Relaxed crystal structures

LiCa2Mn2Si5O14(OH) (P-1), relaxed in r2SCAN+U:
{"group": "P-1", "cell": {"a": 6.843, "b": 7.691, "c": 11.762, "alpha": 106.14, "beta": 92.01, "gamma": 94.71}, "sites": [["Li", "2i", 0.1796, 0.3605, 0.3926], ["Ca", "2i", 0.2178, 0.7647, 0.9767], ["Ca", "2i", 0.3604, 0.1892, 0.5597], ["Mn", "2i", 0.3179, 0.957, 0.2638], ["Mn", "2i", 0.4411, 0.4073, 0.8524], ["H", "2i", 0.0138, 0.0801, 0.3789], ["Si", "2i", 0.0754, 0.5347, 0.1791], ["Si", "2i", 0.1491, 0.7188, 0.4479], ["Si", "2i", 0.2065, 0.0009, 0.7812], ["Si", "2i", 0.2829, 0.1924, 0.0494], ["Si", "2i", 0.3925, 0.6566, 0.6531], ["O", "2i", 0.0019, -0.0015, 0.2909], ["O", "2i", 0.0479, 0.215, 0.4907], ["O", "2i", 0.0907, 0.5569, 0.3233], ["O", "2i", 0.1165, 0.3175, 0.1199], ["O", "2i", 0.1407, 0.4574, 0.8734], ["O", "2i", 0.1639, 0.0683, 0.9217], ["O", "2i", 0.245, 0.6735, 0.1516], ["O", "2i", 0.2527, 0.5992, 0.5272], ["O", "2i", 0.2645, 0.7902, 0.7556], ["O", "2i", 0.3064, 0.8782, 0.434], ["O", "2i", 0.3358, 0.0393, 0.1097], ["O", "2i", 0.3782, 0.1234, 0.7429], ["O", "2i", 0.411, 0.2305, 0.371], ["O", "2i", 0.4321, 0.4769, 0.6886], ["O", "2i", 0.4639, 0.3228, 0.0259]]}

Li3La8Mn2Sb3O24 (P-1), relaxed in r2SCAN+U:
{"group": "P-1", "cell": {"a": 7.983, "b": 7.987, "c": 7.953, "alpha": 89.96, "beta": 89.86, "gamma": 89.17}, "sites": [["Mn", "1a", 0, 0, 0], ["Mn", "1h", 0.5, 0.5, 0.5], ["Li", "1b", 0, 0, 0.5], ["Li", "1c", 0, 0.5, 0], ["Li", "1d", 0.5, 0, 0], ["Sb", "1e", 0.5, 0.5, 0], ["Sb", "1f", 0.5, 0, 0.5], ["Sb", "1g", 0, 0.5, 0.5], ["La", "2i", 0.2557, 0.7863, 0.2388], ["La", "2i", 0.7778, 0.2636, 0.2394], ["La", "2i", 0.2659, 0.2558, 0.2389], ["La", "2i", 0.785, 0.7755, 0.2428], ["O", "2i", 0.235, 0.0366, 0.0342], ["O", "2i", 0.7388, 0.5422, 0.0514], ["O", "2i", 0.5392, 0.2592, 0.0455], ["O", "2i", 0.0367, 0.7655, 0.0353], ["O", "2i", 0.2585, 0.0403, 0.4583], ["O", "2i", 0.7601, 0.545, 0.4499], ["O", "2i", 0.5436, 0.2387, 0.4436], ["O", "2i", 0.0446, 0.7393, 0.4545], ["O", "2i", 0.963, 0.0279, 0.2357], ["O", "2i", 0.4316, 0.5324, 0.2392], ["O", "2i", 0.5284, 0.9428, 0.2594], ["O", "2i", 0.0326, 0.446, 0.2586]]}

Sr4Mn3O9 (P321), relaxed in r2SCAN+U:
{"group": "P321", "cell": {"a": 9.6, "c": 7.852}, "sites": [["Sr", "6g", 0.0267, 0.6909, 0.2538], ["Sr", "3f", 0.3258, 0, 0.5], ["Sr", "3e", 0.3591, 0, 0], ["Mn", "1a", 0, 0, 0], ["Mn", "2c", 0, 0, 0.3378], ["Mn", "2d", "1/3", "2/3", 0.095], ["Mn", "2d", "1/3", "2/3", 0.4229], ["Mn", "2d", "1/3", "2/3", 0.7566], ["O", "6g", 0.8184, 0.5014, 0.0411], ["O", "6g", 0.1648, 0.0072, 0.2023], ["O", "6g", 0.17, 0.5201, 0.2574], ["O", "6g", 0.6824, 0.1838, 0.4433], ["O", "3f", 0.8489, 0, 0.5]]}

LiBa4MnW2O12 (P3m1), relaxed in r2SCAN+U:
{"group": "P3m1", "cell": {"a": 5.783, "c": 19.285}, "sites": [["Mn", "1c", "2/3", "1/3", 0.0747], ["Mn", "1a", 0, 0, 0.8155], ["Li", "1a", 0, 0, 0.1936], ["Li", "1c", "2/3", "1/3", 0.4018], ["W", "1b", "1/3", "2/3", 0.3076], ["W", "1c", "2/3", "1/3", 0.5595], ["W", "1b", "1/3", "2/3", 0.6894], ["W", "1c", "2/3", "1/3", 0.9317], ["Ba", "1a", 0, 0, 0.0142], ["Ba", "1b", "1/3", "2/3", 0.1265], ["Ba", "1c", "2/3", "1/3", 0.2425], ["Ba", "1a", 0, 0, 0.3653], ["Ba", "1b", "1/3", "2/3", 0.4821], ["Ba", "1a", 0, 0, 0.622], ["Ba", "1c", "2/3", "1/3", 0.7525], ["Ba", "1b", "1/3", "2/3", 0.887], ["O", "3d", 0.5156, 0.4844, -0.008], ["O", "3d", 0.8217, 0.1783, 0.1184], ["O", "3d", 0.176, 0.824, 0.2533], ["O", "3d", 0.4887, 0.5113, 0.3701], ["O", "3d", 0.8227, 0.1773, 0.5138], ["O", "3d", 0.4988, 0.5012, 0.6289], ["O", "3d", 0.1771, 0.8229, 0.7416], ["O", "3d", 0.8229, 0.1771, 0.8728]]}

LiBa4MnW2O12 (P3m1), relaxed in r2SCAN+U:
{"group": "P3m1", "cell": {"a": 5.776, "c": 19.076}, "sites": [["Mn", "1c", "2/3", "1/3", 0.0746], ["Mn", "1a", 0, 0, 0.8092], ["Li", "1a", 0, 0, 0.1779], ["Li", "1c", "2/3", "1/3", 0.5862], ["W", "1b", "1/3", "2/3", 0.3089], ["W", "1c", "2/3", "1/3", 0.4405], ["W", "1b", "1/3", "2/3", 0.6877], ["W", "1c", "2/3", "1/3", 0.9315], ["Ba", "1a", 0, 0, 0.0097], ["Ba", "1b", "1/3", "2/3", 0.113], ["Ba", "1c", "2/3", "1/3", 0.2394], ["Ba", "1a", 0, 0, 0.376], ["Ba", "1b", "1/3", "2/3", 0.5058], ["Ba", "1a", 0, 0, 0.6175], ["Ba", "1c", "2/3", "1/3", 0.7464], ["Ba", "1b", "1/3", "2/3", 0.8789], ["O", "3d", 0.5174, 0.4826, -0.0015], ["O", "3d", 0.8224, 0.1776, 0.123], ["O", "3d", 0.1769, 0.8231, 0.2611], ["O", "3d", 0.4997, 0.5003, 0.3768], ["O", "3d", 0.8215, 0.1785, 0.4919], ["O", "3d", 0.4899, 0.5101, 0.6296], ["O", "3d", 0.1765, 0.8235, 0.7467], ["O", "3d", 0.8251, 0.1749, 0.8786]]}

LiBa4MnWTeO12 (P3m1), relaxed in r2SCAN+U:
{"group": "P3m1", "cell": {"a": 5.783, "c": 19.109}, "sites": [["Mn", "1c", "2/3", "1/3", 0.0761], ["Mn", "1a", 0, 0, 0.8094], ["Li", "1a", 0, 0, 0.179], ["Li", "1c", "2/3", "1/3", 0.5875], ["W", "1b", "1/3", "2/3", 0.3086], ["W", "1c", "2/3", "1/3", 0.44], ["Te", "1b", "1/3", "2/3", 0.6872], ["Te", "1c", "2/3", "1/3", 0.9324], ["Ba", "1a", 0, 0, 0.0088], ["Ba", "1b", "1/3", "2/3", 0.1147], ["Ba", "1c", "2/3", "1/3", 0.2407], ["Ba", "1a", 0, 0, 0.3754], ["Ba", "1b", "1/3", "2/3", 0.5052], ["Ba", "1a", 0, 0, 0.6176], ["Ba", "1c", "2/3", "1/3", 0.7475], ["Ba", "1b", "1/3", "2/3", 0.8771], ["O", "3d", 0.5175, 0.4825, 0.9982], ["O", "3d", 0.8222, 0.1778, 0.1235], ["O", "3d", 0.1773, 0.8227, 0.2603], ["O", "3d", 0.4997, 0.5003, 0.3756], ["O", "3d", 0.8215, 0.1785, 0.4906], ["O", "3d", 0.4897, 0.5103, 0.6283], ["O", "3d", 0.1757, 0.8243, 0.746], ["O", "3d", 0.8256, 0.1744, 0.8773]]}

LiBa4MnWTeO12 (R3m), relaxed in r2SCAN+U:
{"group": "R3m", "cell": {"a": 5.789, "c": 57.814}, "sites": [["Mn", "3a", 0, 0, 0.3621], ["Mn", "3a", 0, 0, 0.4809], ["Li", "3a", 0, 0, 0.0695], ["Li", "3a", 0, 0, 0.887], ["Te", "3a", 0, 0, 0.7733], ["Te", "3a", 0, 0, 0.1894], ["W", "3a", 0, 0, 0.9382], ["W", "3a", 0, 0, 0.3138], ["Ba", "3a", 0, 0, 0.0073], ["Ba", "3a", 0, 0, 0.7136], ["Ba", "3a", 0, 0, 0.4191], ["Ba", "3a", 0, 0, 0.1263], ["Ba", "3a", 0, 0, 0.8341], ["Ba", "3a", 0, 0, 0.5434], ["Ba", "3a", 0, 0, 0.2486], ["Ba", "3a", 0, 0, 0.6282], ["O", "9b", 0.4843, 0.5157, -0.001], ["O", "9b", 0.1773, 0.8227, 0.0421], ["O", "9b", 0.8235, 0.1765, 0.0876], ["O", "9b", 0.5094, 0.4906, 0.1266], ["O", "9b", 0.159, 0.841, 0.1706], ["O", "9b", 0.8445, 0.1555, 0.2094], ["O", "9b", 0.5108, 0.4892, 0.256], ["O", "9b", 0.8347, 0.1653, 0.2938]]}

Li2Ba7SrMn2W2Te2O24 (R3m), relaxed in r2SCAN+U:
{"group": "R3m", "cell": {"a": 5.768, "c": 57.688}, "sites": [["Mn", "3a", 0, 0, 0.3623], ["Mn", "3a", 0, 0, 0.4818], ["Li", "3a", 0, 0, 0.0703], ["Li", "3a", 0, 0, 0.8882], ["Te", "3a", 0, 0, 0.7739], ["Te", "3a", 0, 0, 0.1904], ["W", "3a", 0, 0, 0.9396], ["W", "3a", 0, 0, 0.315], ["Sr", "3a", 0, 0, 0.011], ["Ba", "3a", 0, 0, 0.7139], ["Ba", "3a", 0, 0, 0.4196], ["Ba", "3a", 0, 0, 0.127], ["Ba", "3a", 0, 0, 0.8349], ["Ba", "3a", 0, 0, 0.5446], ["Ba", "3a", 0, 0, 0.2498], ["Ba", "3a", 0, 0, 0.6299], ["O", "9b", 0.4846, 0.5154, 0.0006], ["O", "9b", 0.1756, 0.8244, 0.0424], ["O", "9b", 0.8239, 0.1761, 0.0882], ["O", "9b", 0.5091, 0.4909, 0.1272], ["O", "9b", 0.1593, 0.8407, 0.1715], ["O", "9b", 0.8442, 0.1558, 0.2105], ["O", "9b", 0.5103, 0.4897, 0.2573], ["O", "9b", 0.8348, 0.1652, 0.2952]]}

Li2Ba8Mn2WTe3O24 (R3m), relaxed in r2SCAN+U:
{"group": "R3m", "cell": {"a": 5.793, "c": 57.981}, "sites": [["Mn", "3a", 0, 0, 0.3619], ["Mn", "3a", 0, 0, 0.4805], ["Li", "3a", 0, 0, 0.0691], ["Li", "3a", 0, 0, 0.8863], ["Te", "3a", 0, 0, 0.7734], ["Te", "3a", 0, 0, 0.1893], ["Te", "3a", 0, 0, 0.3134], ["W", "3a", 0, 0, 0.9382], ["Ba", "3a", 0, 0, 0.0086], ["Ba", "3a", 0, 0, 0.7138], ["Ba", "3a", 0, 0, 0.4185], ["Ba", "3a", 0, 0, 0.1259], ["Ba", "3a", 0, 0, 0.8336], ["Ba", "3a", 0, 0, 0.5426], ["Ba", "3a", 0, 0, 0.2483], ["Ba", "3a", 0, 0, 0.6302], ["O", "9b", 0.4853, 0.5147, 0.9996], ["O", "9b", 0.1784, 0.8216, 0.0428], ["O", "9b", 0.8236, 0.1764, 0.0879], ["O", "9b", 0.5098, 0.4902, 0.1268], ["O", "9b", 0.1592, 0.8408, 0.1707], ["O", "9b", 0.8448, 0.1552, 0.2095], ["O", "9b", 0.5117, 0.4883, 0.2562], ["O", "9b", 0.8377, 0.1623, 0.2939]]}

Li2Ba5W2TeO15 (P63mc), relaxed in r2SCAN+U:
{"group": "P6_3mc", "cell": {"a": 5.77, "c": 23.925}, "sites": [["Li", "2b", "1/3", "2/3", 0.078], ["Li", "2a", 0, 0, 0.2449], ["Te", "2b", "1/3", "2/3", 0.6576], ["W", "2b", "1/3", "2/3", 0.3545], ["W", "2b", "1/3", "2/3", 0.9594], ["Ba", "2b", "1/3", "2/3", 0.5129], ["Ba", "2a", 0, 0, 0.1051], ["Ba", "2b", "1/3", "2/3", 0.2052], ["Ba", "2b", "1/3", "2/3", 0.8009], ["Ba", "2a", 0, 0, 0.4072], ["O", "6c", 0.178, 0.822, -0.0009], ["O", "6c", 0.5099, 0.4901, 0.11], ["O", "6c", 0.8242, 0.1758, 0.2042], ["O", "6c", 0.1776, 0.8224, 0.3148], ["O", "6c", 0.4998, 0.5002, 0.4069]]}

LiBa4MnWTeO12 (Cm), relaxed in r2SCAN+U:
{"group": "Cm", "cell": {"a": 10.155, "b": 5.656, "c": 10.146, "beta": 111.77}, "sites": [["Mn", "2a", 0.0006, 0, 0.0055], ["Li", "2a", 0.5086, 0, 0.5058], ["W", "2a", 0.749, 0, 0.2533], ["Te", "2a", 0.2544, 0, 0.7519], ["Ba", "2a", 0.1259, 0, 0.3824], ["Ba", "2a", 0.3741, 0, 0.1292], ["Ba", "2a", 0.878, 0, 0.6248], ["Ba", "2a", 0.626, 0, 0.8709], ["O", "4b", 0.1178, 0.2455, 0.1229], ["O", "4b", 0.8797, 0.2506, 0.877], ["O", "4b", 0.3609, 0.2632, 0.3636], ["O", "4b", 0.6373, 0.2598, 0.6346], ["O", "2a", 0.8524, 0, 0.1273], ["O", "2a", 0.1447, 0, 0.8713], ["O", "2a", 0.6269, 0, 0.3551], ["O", "2a", 0.3716, 0, 0.6422]]}

LiBa4MnWTeO12 (P-3m1), relaxed in r2SCAN+U:
{"group": "P-3m1", "cell": {"a": 5.814, "c": 19.235}, "sites": [["Mn", "1a", 0, 0, 0], ["Mn", "1b", 0, 0, 0.5], ["W", "2c", 0, 0, 0.1387], ["Li", "2d", "1/3", "2/3", 0.2631], ["Te", "2d", "1/3", "2/3", 0.6246], ["Ba", "2d", "1/3", "2/3", 0.0565], ["Ba", "2d", "1/3", "2/3", 0.8036], ["Ba", "2c", 0, 0, 0.3205], ["Ba", "2d", "1/3", "2/3", 0.437], ["O", "6i", 0.854, 0.146, 0.0626], ["O", "6i", 0.159, 0.841, 0.1831], ["O", "6i", 0.5107, 0.4893, 0.3172], ["O", "6i", 0.8242, 0.1758, 0.4344]]}
